Relaxed structures: amorphous Pb50Bi31Si19 oxide

A learned potential made each cell by melting and quenching, and DFT then relaxed it at 0 K.

A cell of the glass, with its volume free (Bi14O59Pb22Si8), relaxed in r2SCAN+rVV10:
103
Lattice="12.4726 0 0 0 12.4726 0 0 0 12.4726" pbc="T T T"
Pb 7.659 4.739 0.198
O 10.971 10.66 0.254
O 8.023 1.57 0.386
O 2.467 2.349 0.462
O 9.103 6.649 0.526
O 6.493 11.467 0.566
Pb 5.791 1.624 0.868
O 5.122 8.819 0.99
O 3.333 5.791 1.251
O 11.431 5.851 1.326
Pb 12.285 9.285 1.314
Pb 8.614 12.056 1.281
O 6.055 6.355 1.384
Pb 7.346 8.304 1.371
Pb 11.312 3.373 1.703
Pb 4.565 10.786 1.728
Si 10.072 6.606 1.841
O 0.975 4.108 2.03
O 6.019 3.475 2.225
O 0.13 1.444 2.26
O 10.546 8.124 2.299
Bi 2.035 2.266 2.693
O 7.138 0.966 2.939
Bi 4.959 5.163 2.883
O 9.266 5.863 3.014
Pb 0.817 6.214 2.977
Bi 8.132 2.911 3.304
O 6.316 10.888 3.283
O 12.062 10.111 3.351
Si 6.387 12.372 3.928
O 2.127 0.268 4.007
O 4.821 0.447 3.996
O 3.578 10.513 4.046
O 9.689 1.625 4.23
Pb 11.917 0.748 4.253
O 11.767 4.881 4.282
O 6.598 5.494 4.304
Bi 10.269 9.326 4.271
Si 3.487 12.093 4.545
O 0.722 2.631 4.713
O 5.156 7.659 4.779
O 1.313 8.053 4.905
O 1.779 5.068 4.99
Si 0.439 4.148 5.196
Pb 9.688 5.579 5.157
Bi 1.025 10.131 5.235
O 7.524 2.86 5.337
Si 6.279 6.622 5.428
O 10.696 7.546 5.362
O 7.117 12.316 5.392
Bi 5.111 9.668 5.549
O 7.674 7.403 5.803
O 11.447 10.018 5.951
Bi 8.553 1.232 6.202
Bi 2.554 6.92 6.205
O 3.661 12.011 6.16
O 3.384 9.053 6.688
Pb 5.554 3.318 6.815
O 0.003 4.104 6.771
O 5.634 5.935 6.755
Bi 8.044 8.886 7.38
Pb 11.378 8.192 7.469
Pb 2.096 0.482 7.558
O 6.028 9.095 7.629
O 1.125 10.606 7.628
O 6.986 1.743 7.718
O 1.022 7.475 7.65
O 10.789 5.78 8.047
Bi 5.5 0.071 8.065
O 4.153 1.67 8.157
Si 11.795 4.512 8.197
Pb 2.588 3.73 8.515
Pb 8.682 4.823 8.616
Bi 2.696 9.732 8.596
O 10.934 3.269 8.796
O 3.177 6.085 8.809
Pb 5.368 6.733 8.835
O 5.818 4.343 8.964
O 8.252 7.294 8.983
O 3.469 11.643 8.954
O 0.554 4.846 9.23
O 8.202 9.769 9.521
O 1.473 2.075 9.84
Pb 1.403 6.831 9.768
O 6.278 0.187 10.125
Si 8.413 8.301 10.305
Pb 11.802 1.99 10.47
O 3.779 3.557 10.538
Si 5.361 3.983 10.487
Pb 8.047 1.611 10.563
O 8.975 4.784 10.754
Bi 10.375 10.575 10.753
O 9.952 8.448 10.854
Pb 3.2 1.328 11.037
Bi 6.543 10.729 11.033
O 6.247 2.83 11.209
O 5.679 5.335 11.371
Pb 10.897 5.762 11.361
O 8.583 11.479 11.44
O 7.285 8.207 11.46
O 11.851 3.617 11.959
Pb 1.783 4.36 12.339
Bi 4.497 6.974 12.441

A cell of the glass, with its volume free (Bi12O55Pb21Si8), relaxed in r2SCAN+rVV10:
96
Lattice="11.9447 0 0 0 11.9447 0 0 0 11.9447" pbc="T T T"
Si 5.318 11.809 0.049
O 7.225 8.38 0.231
Pb 9.933 0.156 0.257
Pb 11.792 4.141 0.286
O 9.004 6.259 0.282
Pb 2.167 7.038 0.54
O 6.602 10.916 0.562
Pb 7.541 2.635 1
Bi 10.092 8.767 1.076
O 0.154 7.646 1.209
O 4.284 0.045 1.267
O 11.491 2.167 1.284
Si 6.852 9.486 1.351
Pb 1.215 0.696 1.521
O 11.157 10.616 1.548
O 1.408 5.118 1.585
Pb 3.766 4.339 1.692
Si 9.076 5.657 1.824
O 7.703 4.802 1.99
O 10.431 4.77 1.99
Pb 3.491 9.734 1.999
O 5.656 2.933 2.227
O 8.212 9.815 2.233
O 2.751 2.402 2.269
O 5.614 9.115 2.322
O 2.648 7.398 2.76
O 9.135 6.852 2.946
O 8.739 1.639 2.962
Pb 0.482 6.539 3.127
Bi 4.404 1.362 3.155
Pb 10.671 2.589 3.385
Pb 7.551 11.765 3.445
O 0.066 0.476 3.567
O 4.251 4.886 3.807
O 3.322 10.995 3.821
Pb 11.178 10.359 3.891
Pb 6.552 4.206 4.166
Bi 7.924 7.952 4.346
O 6.377 6.523 4.598
Bi 4.206 6.875 4.7
O 9.222 11.207 4.823
O 3.523 2.258 5.04
Pb 2.226 4.067 5.204
Si 3.997 10.909 5.306
O 5.293 11.912 5.476
Bi 0.941 0.848 5.604
O 4.415 9.395 5.712
O 9.247 7.462 5.857
O 0.219 10.847 6.082
Bi 8.964 0.916 6.247
O 10.911 1.631 6.306
O 6.182 2.914 6.314
O 3.443 5.6 6.336
O 2.903 11.553 6.368
Bi 10.684 5.811 6.491
Bi 4.329 1.505 6.896
O 1.884 2.56 7.2
Pb 6.107 9.546 7.159
Bi 10.234 9.462 7.16
O 11.602 7.542 7.281
Pb 1.73 9.54 7.292
O 0.677 4.895 7.401
Si 6.693 3.572 7.705
O 6.635 5.191 7.752
O 5.337 7.566 7.822
O 9.282 11.571 7.886
O 8.248 3.076 8.001
Si 1.159 3.585 8.26
O 5.011 11.166 8.324
O 9.871 5.586 8.406
Pb 2.834 6.262 8.416
Si 5.966 6.359 8.707
O 9.277 8.418 8.75
O 11.816 9.838 8.701
O 5.792 2.783 8.831
Bi 11.23 0.8 8.941
O 11.867 2.918 9.103
O 2.331 4.152 9.272
O 2.498 10.539 9.259
Pb 7.193 0.892 9.402
O 3.51 1.061 9.486
Pb 10.973 7.256 9.497
Si 3.851 11.425 9.458
O 4.777 5.652 9.574
Bi 9.367 3.844 9.715
O 7.099 6.946 9.766
O 9.498 1.562 10.009
Pb 7.83 9.37 10.1
Pb 4.149 3.071 10.365
Pb 0.748 10.064 10.741
O 7.506 4.14 10.859
O 4.535 10.914 10.878
O 11.86 0.162 10.951
O 9.78 9.818 11.192
O 5.967 1.216 11.386
Bi 6.87 6.031 11.696

A cell of the glass, with its volume free (Bi14O58Pb21Si8), relaxed in r2SCAN+rVV10:
101
Lattice="12.331 0 0 0 12.331 0 0 0 12.331" pbc="T T T"
O 12.27 2.475 0.036
O 6.872 6.271 0.355
O 0.549 11.291 0.368
O 6.887 2.847 0.516
O 11.06 7.773 0.533
Pb 5.671 8.365 0.464
O 4.331 3.712 0.632
Si 4.989 12.018 1.042
Si 5.482 2.806 1.338
Pb 3.101 5.424 1.277
O 4.945 1.252 1.451
Bi 11.676 5.894 1.532
O 9.932 10.511 1.539
O 3.54 11.384 1.527
Si 11.974 2.107 1.617
O 6.203 11.197 1.726
O 10.603 1.277 1.784
Pb 8.946 3.167 1.77
O 9.635 5.535 1.808
Pb 8.566 12.268 1.774
Bi 9.634 8.477 1.949
O 0.903 1.234 2.139
Pb 12.083 11.424 2.44
O 11.894 3.502 2.49
Bi 7.006 5.768 2.478
O 3.956 8.927 2.477
O 4.752 5.927 2.708
O 5.804 3.283 2.869
Si 3.347 10.386 2.856
O 6.817 7.802 3.017
O 1.776 10.248 3.242
O 2.346 4.468 3.269
O 11.198 8.222 3.365
Pb 1.14 8.05 3.661
Pb 6.44 10.64 3.967
Bi 1.119 3.014 4.132
O 4.22 11.044 4.093
Pb 4.905 7.724 4.154
Bi 4.428 4.143 4.34
O 6.34 5.277 4.81
O 7.29 0.077 4.933
Pb 10.103 4.206 5.18
O 4.94 2.107 5.515
Bi 7.082 2.071 5.546
O 12.308 4.147 5.514
Pb 3.206 0.577 5.556
O 0.488 8.334 5.659
O 9.952 6.215 5.819
Bi 10.64 8.248 5.785
Pb 11.596 0.159 6.291
O 2.356 2.893 6.33
Si 6.151 5.674 6.394
O 4.527 5.406 6.564
O 6.659 7.165 6.705
O 11.321 10.443 6.787
O 6.983 4.564 7.258
O 9.864 3.751 7.42
Bi 8.08 11.741 7.444
O 9.865 0.545 7.537
O 7.112 1.335 7.492
Bi 0.505 3.163 7.563
O 3.575 0.299 7.762
Bi 2.888 6.374 7.83
O 11.485 7.908 7.793
O 0.924 12.246 7.839
Pb 4.199 2.862 7.895
Bi 0.555 9.57 7.871
Bi 8.731 5.527 8.069
O 1.172 4.959 8.348
Bi 6.635 8.484 8.577
Si 2.204 0.463 8.692
O 8.715 9.189 8.699
O 2.076 2.076 9.031
O 4.206 7.899 8.977
Pb 9.441 2.368 9.152
O 3.758 4.982 9.166
O 7.345 11.757 9.46
O 7.098 6.76 9.635
Pb 10.405 8.073 9.665
O 8.372 4.367 9.831
O 11.492 3.249 9.941
O 11.955 9.682 9.877
Bi 4.512 10.778 10.018
O 2.448 11.9 10.041
O 2.033 7.038 10.066
Si 3.451 7.767 10.434
Pb 1.86 4.643 10.453
Pb 5.774 5.16 10.642
O 6.192 9.454 10.745
Pb 6.808 1.352 10.803
Pb 8.333 10.432 10.941
O 3.266 9.297 11.033
Si 11.315 3.53 11.51
O 4.294 6.893 11.532
Pb 8.922 5.81 11.559
O 4.996 12.008 11.731
Pb 0.709 9.247 11.803
O 11.834 5.056 11.881
O 8.171 0.156 11.977
O 9.788 3.421 12.063
Pb 1.961 0.583 12.239

A cell of the glass, with its volume free (Bi14O59Pb22Si8), relaxed in r2SCAN+rVV10:
103
Lattice="12.3908 0 0 0 12.3908 0 0 0 12.3908" pbc="T T T"
Bi 6.207 0.616 0.286
O 2.142 2.11 0.299
Pb 7.245 4.162 0.253
O 11.857 3.702 0.493
Pb 1.671 4.316 0.603
O 9.462 10.12 0.619
Pb 8.543 8.093 0.693
Pb 3.783 8.724 0.664
O 10.472 0.863 0.966
O 7.233 2.17 1.208
O 5.539 9.937 1.156
O 9.083 4.744 1.253
O 4.591 6.734 1.346
O 12.013 6.459 1.404
Pb 0.336 0.171 1.48
Pb 9.052 11.797 1.994
O 6.147 4.631 2.105
Pb 10.553 2.953 2.204
Si 5.503 6.098 2.496
O 9.714 7.211 2.511
O 3.696 12.107 2.493
O 0.258 2.022 2.638
Si 11.227 6.641 2.823
O 6.871 6.938 2.843
Pb 4.919 2.627 2.884
O 11.097 11.535 2.947
O 1.83 4.132 3.01
Bi 5.403 10.884 3.034
Pb 8.506 5.342 3.49
Si 1.309 2.735 3.634
O 11.059 5.176 3.6
Si 2.818 0.073 3.818
O 2.57 1.706 3.806
O 4.606 5.787 3.841
Pb 2.38 6.246 3.771
O 1.354 11.759 3.802
O 6.079 0.936 3.913
O 12.001 7.588 3.918
O 3.98 9.487 3.898
Bi 1.141 9.527 4.018
Pb 7.553 8.584 4.185
Si 10.781 11.384 4.547
O 9.167 11.175 4.643
Pb 9.02 1.497 5.073
O 0.564 2.875 5.084
O 4.88 3.104 5.103
O 11.662 10.115 5.107
O 3.561 12.141 5.212
O 8.967 7.303 5.253
O 11.07 0.33 5.456
Pb 11.822 4.613 5.741
O 6.03 7.996 5.749
O 2.589 5.362 5.754
Bi 5.337 0.896 5.871
Pb 10.9 7.984 5.928
O 1.788 9.059 5.924
O 5.865 11.019 5.895
Bi 4.614 4.98 6
Bi 4.399 9.419 6.01
O 10 3.312 6.271
Pb 0.782 0.855 6.364
O 7.748 0.584 6.661
Pb 7.881 10.647 6.684
Pb 7.211 7.222 7.68
Pb 1.002 9.84 7.949
O 3.363 1.031 8.118
O 1.45 2.925 8.111
O 4.067 3.654 8.068
Bi 9.325 3.773 8.245
O 11.967 0.911 8.316
O 5.917 9.002 8.49
Si 2.976 2.532 8.552
O 3.105 10.132 8.63
Bi 10.259 11.865 8.682
O 9.187 1.666 8.827
O 5.479 6.167 8.784
Bi 7.12 1.051 8.862
O 7.006 3.429 8.862
Bi 0.331 6.158 8.983
O 10.697 6.951 9.014
O 8.007 11.415 8.965
O 1.287 8.015 9.121
O 11.236 3.859 9.214
Bi 4.003 8.102 9.158
Pb 4.164 11.794 9.498
O 10.659 9.642 9.597
Bi 0.163 2.306 9.743
Bi 5.336 4.337 9.729
O 8.408 8.151 9.667
Si 10.018 8.153 9.897
O 2.909 2.682 10.213
Pb 6.943 9.777 10.388
O 10.615 12.257 10.697
O 2.766 0.134 11.016
O 0.492 5.681 11.008
O 4.692 8.63 11.024
O 7.538 0.842 11.081
Si 3.127 1.629 11.518
Pb 9.629 1.735 11.48
O 10.346 7.924 11.505
O 4.741 1.87 11.783
Pb 11.328 10.197 11.782
Bi 10.996 5.528 12.113

A cell of the glass, with its volume free (Bi12O57Pb21Si9), relaxed in r2SCAN+rVV10:
99
Lattice="12.0406 0 0 0 12.0406 0 0 0 12.0406" pbc="T T T"
O 0.977 4.415 0.18
O 6.662 11.32 0.245
Pb 8.147 4.368 0.307
Si 2.49 5.01 0.39
O 5.849 4.998 0.364
O 3.284 3.6 0.797
O 9.194 1.992 0.87
Bi 1.321 2.172 0.852
O 3.984 10.671 0.892
O 5.272 1.746 1.002
O 8.336 9.394 1.091
O 0.638 11.342 1.126
Pb 9.69 7.695 1.385
Bi 6.254 9.658 1.499
O 2.596 6.061 1.636
Bi 7.208 0.896 1.862
Pb 10.479 11.14 2.05
Bi 2.396 10.795 2.216
Pb 5.051 6.327 2.416
O 2.766 0.775 2.634
O 7.735 6.829 2.6
Bi 4.113 2.543 2.682
O 10.832 9.112 2.804
O 6.675 11.007 3.1
Pb 10.467 2.544 3.155
O 8.181 4.177 3.207
Pb 0.937 5.601 3.169
Si 8.473 5.728 3.598
O 5.849 1.581 3.72
O 10.036 6.136 3.722
O 8.583 1.459 3.809
O 11.256 0.397 3.857
O 4.991 4.7 3.954
O 1.265 7.71 4.112
O 5.268 8.09 4.139
O 2.404 4.284 4.259
Pb 5.181 11.686 4.666
Bi 7.237 8.169 4.827
Bi 11.307 8.284 4.776
Pb 7.293 2.912 4.945
Si 3.753 4.661 5.063
O 7.727 6.067 5.06
Pb 0.908 11.982 5.2
O 10.533 3.272 5.307
Pb 9.041 11.793 5.266
Pb 3.123 8.138 5.392
O 3.634 6.03 5.933
O 11.741 10.14 5.88
O 6.774 0.018 6.145
O 4.237 3.424 6.051
Pb 10.122 5.334 6.476
O 0.136 1.495 6.632
Si 10.773 2.341 6.64
O 11.998 6.775 6.56
O 9.517 1.316 6.829
O 8.874 9.278 6.826
O 6.71 7.795 6.981
Pb 6.401 5.465 7.334
O 3.33 1.252 7.389
Si 4.133 2.669 7.516
O 1.91 8.263 7.623
O 10.802 3.482 7.816
Si 0.531 7.372 7.94
Si 7.731 8.778 7.859
Pb 10.781 10.351 7.886
O 5.639 2.355 8.074
Bi 6.003 11.932 8.141
O 1.173 11.287 8.32
O 3.287 3.627 8.543
O 8.369 5.381 8.479
Pb 1.463 1.539 8.594
O 6.833 9.916 8.565
Pb 3.24 5.883 8.726
O 11.59 8.394 8.74
Bi 2.63 9.928 8.819
Bi 8.057 2.579 8.923
O 0.934 6.165 8.961
O 8.467 7.936 9.063
O 7.642 0.514 9.259
O 5.56 5.383 9.544
Si 8.806 6.436 9.65
Pb 11.665 4.244 9.933
O 10.338 6.15 10.077
O 9.672 2.718 10.376
O 1.656 9.527 10.602
O 7.07 3.102 10.769
Bi 4.978 3.666 10.883
Pb 8.465 10.405 10.869
O 7.937 6.367 11.029
Pb 0.066 7.734 10.989
Bi 0.144 11.234 11.04
O 3.255 5.543 11.097
Pb 5.773 6.891 11.12
O 9.908 0.079 11.181
O 2.316 1.097 11.4
Pb 4.459 0.25 11.475
O 10.891 9.585 11.507
Si 10.031 1.651 11.567
O 11.645 1.826 11.68

A cell of the glass, with its volume free (Bi14O59Pb22Si8), relaxed in r2SCAN+rVV10:
103
Lattice="12.7772 0 0 0 12.7772 0 0 0 12.7772" pbc="T T T"
O 6.054 7.558 0.063
Si 10.782 7.733 0.236
Pb 7.015 5.541 0.333
O 3.453 7.064 0.321
Pb 12.768 0.111 0.56
O 11.172 11.393 0.747
Bi 6.861 0.637 0.916
Pb 3.38 10.257 0.892
O 9.349 8.029 1.01
Pb 6.76 9.973 0.951
O 8.465 2.164 1.108
O 10.817 3.349 1.05
Pb 12.429 5.121 1.168
Si 4.843 7.306 1.173
O 12.049 7.95 1.238
O 5.082 11.717 1.321
O 8.143 11.849 1.447
Si 9.797 2.473 2.027
O 5.394 6.022 2.005
O 4.648 8.708 1.998
O 10.598 1.158 2.484
Si 8.874 8.022 2.586
O 2.502 11.139 2.635
Pb 10.051 11.824 2.631
Pb 3.863 0.371 2.665
O 6.163 1.112 2.815
O 7.596 9.027 2.783
O 8.299 6.55 3.004
O 11.442 5.849 3.103
Pb 6.921 3.339 3.175
O 9.251 3.405 3.261
Pb 12.158 7.863 3.426
O 10.039 8.618 3.558
Bi 6.491 6.953 4.365
Pb 9.754 5.232 4.569
Bi 3.125 10.287 4.561
O 4.136 12.163 4.651
O 7.227 5.064 4.907
O 7.077 2.403 5.249
Bi 8.407 9.898 5.159
O 8.048 7.871 5.539
O 1.491 11.145 5.585
Bi 3.074 3.059 5.663
O 4.421 4.717 5.84
Bi 12.032 10.72 5.772
O 9.092 0.63 5.912
Pb 5.888 0.299 6.021
Si 8.328 2.015 6.251
O 9.391 3.223 6.443
O 1.249 1.716 6.503
O 9.981 9.971 6.563
Bi 11.228 1.838 6.687
O 6.732 10.102 6.659
O 4.471 2.008 6.844
Bi 6.35 4.355 6.764
O 3.977 10.144 6.761
O 5.957 6.593 6.861
O 11.629 12.318 7.087
Pb 2.578 12.524 7.063
O 12.629 9.386 7.259
O 2.21 3.881 7.462
Pb 3.74 6.261 7.547
O 7.426 1.773 7.643
Si 5.374 10.296 7.552
Si 1.173 2.629 7.898
Pb 7.415 7.834 7.989
Bi 9.453 12.052 8.035
O 12.412 3.068 8.117
O 5.421 11.791 8.24
O 10.23 1.253 8.522
Bi 1.796 9.262 8.482
O 5.508 9.096 8.679
Pb 11.024 8.894 8.795
O 1.545 11.371 8.77
O 4.817 4.772 8.872
O 1.827 1.762 9.103
Pb 4.147 2.455 9.233
O 7.269 4.309 9.582
O 10.771 11.041 9.602
Pb 12.394 0.052 9.672
Bi 8.002 2.076 9.666
O 0.264 8.672 9.806
O 6.295 6.798 9.874
O 8.268 12.591 9.943
Si 5.985 5.194 10.006
O 3.406 6.945 10.084
O 6.022 1.404 10.218
O 2.972 9.696 10.4
Pb 6.213 12.001 10.35
Pb 12.075 5.846 10.494
Pb 2.712 11.906 10.635
Bi 4.845 8.401 10.674
O 5.413 4.918 11.518
O 12.472 3.93 11.552
O 0.758 11.672 11.574
Bi 10.688 2.902 11.713
Bi 2.865 5.631 11.651
O 0.961 6.563 11.744
O 11.405 0.968 11.776
O 10.947 8.758 11.76
Pb 9.84 10.849 11.782
Pb 0.708 9.02 11.958
O 10.855 6.175 12.5
